Relaxed point defects in FeMn5Cr6N12 (P4mm)

Each is one defect in a periodic cell, named by the atoms that it adds and removes. Nearby atoms may have rearranged, and its site needn't be the most stable one. Unless it was free, the lattice is the bulk crystal's, which may come from another functional.

One N vacancy (Cr48Fe8Mn40N95, net moment 0.5 μB), relaxed in r2SCAN:
191
Lattice="0 0 25.1462 5.8887 -5.8887 -25.1462 14.6919 -2.9742 -25.1462" pbc="T T T"
Mn 16.171 -7.383 -39.781
N 16.172 -7.383 -37.695
Mn 16.172 -7.382 -35.599
N 13.235 -7.375 -33.508
N 16.171 -7.384 -33.509
Cr 14.699 -5.911 -33.5
Mn 16.17 -7.384 -31.401
N 14.699 -5.911 -31.438
N 17.634 -5.92 -31.443
N 13.237 -7.376 -29.329
N 16.172 -7.382 -29.325
N 19.108 -7.393 -29.329
Cr 11.76 -5.906 -29.298
Cr 14.699 -5.911 -29.297
N 16.162 -4.447 -29.329
N 8.822 -5.893 -27.31
N 11.762 -5.904 -27.287
N 14.699 -5.911 -27.274
Cr 16.168 -7.387 -27.199
Cr 13.231 -4.436 -27.199
N 16.2 -7.355 -25.131
Fe 11.731 -5.935 -25.137
Fe 14.699 -5.911 -25.15
Fe 8.741 -5.811 -25.144
N 13.199 -4.467 -25.131
Fe 14.658 -3.008 -25.143
Mn 16.174 -7.38 -23.023
N 14.699 -5.911 -22.954
Mn 10.283 -4.442 -23.007
Mn 13.224 -4.442 -23.023
N 5.902 -5.875 -22.938
N 8.802 -5.873 -22.924
N 11.769 -5.897 -22.939
N 17.629 -5.925 -22.939
N 16.17 -7.384 -20.882
N 19.108 -7.392 -20.871
Cr 5.892 -5.885 -20.892
Cr 8.828 -5.899 -20.89
Cr 11.762 -5.904 -20.898
Cr 14.699 -5.911 -20.906
N 10.29 -4.43 -20.871
N 13.228 -4.438 -20.882
N 16.163 -4.446 -20.871
Cr 11.755 -2.967 -20.906
N 7.353 -4.424 -20.833
Mn 13.234 -7.375 -18.811
Mn 16.171 -7.383 -18.815
N 8.826 -5.897 -18.777
N 11.762 -5.904 -18.784
N 14.699 -5.911 -18.788
Mn 4.416 -4.416 -18.811
Mn 7.353 -4.424 -18.8
Mn 10.291 -4.432 -18.811
Mn 13.227 -4.439 -18.815
N 8.818 -2.959 -18.779
N 11.755 -2.967 -18.788
N 13.235 -7.375 -16.709
N 16.172 -7.383 -16.707
Cr 8.826 -5.897 -16.721
Cr 11.763 -5.903 -16.721
Cr 14.699 -5.911 -16.722
N 4.416 -4.417 -16.709
N 7.353 -4.424 -16.72
N 10.291 -4.431 -16.709
N 13.227 -4.439 -16.707
Cr 8.819 -2.958 -16.72
Cr 11.755 -2.967 -16.722
Cr 14.691 -2.975 -16.72
N 8.828 -5.898 -14.63
N 11.763 -5.903 -14.632
N 14.699 -5.911 -14.632
Mn 4.417 -4.416 -14.635
Mn 7.353 -4.424 -14.635
Mn 10.29 -4.432 -14.635
Mn 13.227 -4.439 -14.635
N 8.818 -2.959 -14.631
N 11.755 -2.967 -14.632
N 5.879 -2.95 -14.63
Cr 8.826 -5.896 -12.563
Cr 11.763 -5.903 -12.562
Cr 14.699 -5.911 -12.563
Cr 5.881 -2.952 -12.563
Cr 8.818 -2.959 -12.562
Cr 11.755 -2.967 -12.563
Cr 2.944 -2.945 -12.562
N 4.416 -4.417 -12.549
N 7.353 -4.424 -12.538
N 10.291 -4.431 -12.549
N 13.227 -4.439 -12.549
N 7.346 -1.487 -12.549
N 8.824 -5.894 -10.467
N 11.763 -5.903 -10.465
N 14.699 -5.911 -10.464
Mn 4.417 -4.417 -10.454
Mn 7.353 -4.424 -10.456
Mn 10.29 -4.431 -10.454
Mn 13.226 -4.44 -10.453
N 5.883 -2.954 -10.467
N 8.819 -2.959 -10.465
N 11.755 -2.967 -10.464
N 14.691 -2.975 -10.465
N 2.944 -2.945 -10.465
Mn 7.346 -1.487 -10.454
Cr 5.889 -5.888 -8.356
Cr 8.825 -5.896 -8.359
Cr 11.763 -5.903 -8.356
N 4.416 -4.417 -8.361
N 7.353 -4.424 -8.38
N 10.291 -4.431 -8.361
N 13.228 -4.439 -8.362
Cr 5.881 -2.952 -8.359
Cr 8.817 -2.96 -8.356
Cr 11.755 -2.967 -8.354
Cr 2.944 -2.945 -8.356
N 4.409 -1.48 -8.362
N 5.889 -5.888 -6.296
N 8.829 -5.899 -6.305
N 11.764 -5.902 -6.297
Mn 4.416 -4.415 -6.258
Mn 7.353 -4.424 -6.26
Mn 10.291 -4.433 -6.258
Mn 13.228 -4.438 -6.255
N 8.817 -2.96 -6.296
N 11.755 -2.967 -6.292
N 5.878 -2.949 -6.305
Mn 1.474 -1.473 -6.258
Mn 4.409 -1.48 -6.263
Mn 7.345 -1.487 -6.258
Cr 8.831 -5.902 -4.165
N 7.353 -4.424 -4.179
N 10.291 -4.429 -4.183
N 13.226 -4.44 -4.179
Cr 8.821 -2.957 -4.158
Cr 11.755 -2.967 -4.151
Cr 14.689 -2.977 -4.158
Cr 2.946 -2.942 -4.152
Cr 5.875 -2.946 -4.165
N 4.409 -1.48 -4.199
N 5.885 -2.955 -2.164
N 5.894 -5.883 -2.133
Cr 4.424 -4.405 -2.052
Cr 7.353 -4.424 -2.112
Cr 10.283 -4.443 -2.052
N 8.813 -2.965 -2.133
N 11.755 -2.967 -2.128
N 2.945 -2.944 -2.141
Cr 1.484 -1.465 -2.052
Cr 7.334 -1.494 -2.052
Cr 4.409 -1.48 -2.019
N 4.565 -4.445 0.011
N 10.141 -4.403 0.011
Fe 5.966 -3.037 0.003
Fe 11.755 -2.967 -0.004
Fe 2.976 -2.913 0.009
Fe 8.852 -2.925 0.003
N 7.374 -1.636 0.011
N 4.409 -1.48 0.015
N 1.444 -1.323 0.011
Mn 4.424 -4.406 2.139
Mn 1.483 -1.465 2.139
Mn 4.409 -1.48 2.09
Mn 7.335 -1.494 2.139
Mn 7.353 -4.424 2.176
N 5.905 -2.975 2.222
N 8.805 -2.973 2.209
N 11.755 -2.967 2.192
Cr 2.945 -2.944 4.248
Cr 8.814 -2.963 4.254
Cr 5.878 -2.949 4.256
N 4.409 -1.48 4.28
N 7.347 -1.487 4.275
Mn 1.473 -1.473 6.335
Mn 4.409 -1.48 6.335
N 5.881 -2.951 6.37
N 2.945 -2.944 6.362
N 0 0 6.367
Cr 5.88 -2.951 8.426
Cr 2.944 -2.945 8.425
N 1.472 -1.473 8.438
N 4.409 -1.48 8.436
N 2.944 -2.945 10.515
Mn 1.473 -1.472 10.511
Mn 4.409 -1.48 10.511
Mn 7.346 -1.488 10.511
N 0 0 10.515
N 1.472 -1.472 12.597
N 4.409 -1.48 12.597
Cr 0 0 12.584
Mn 1.472 -1.472 14.693
Mn 4.409 -1.48 14.691
N 1.472 -1.473 16.785
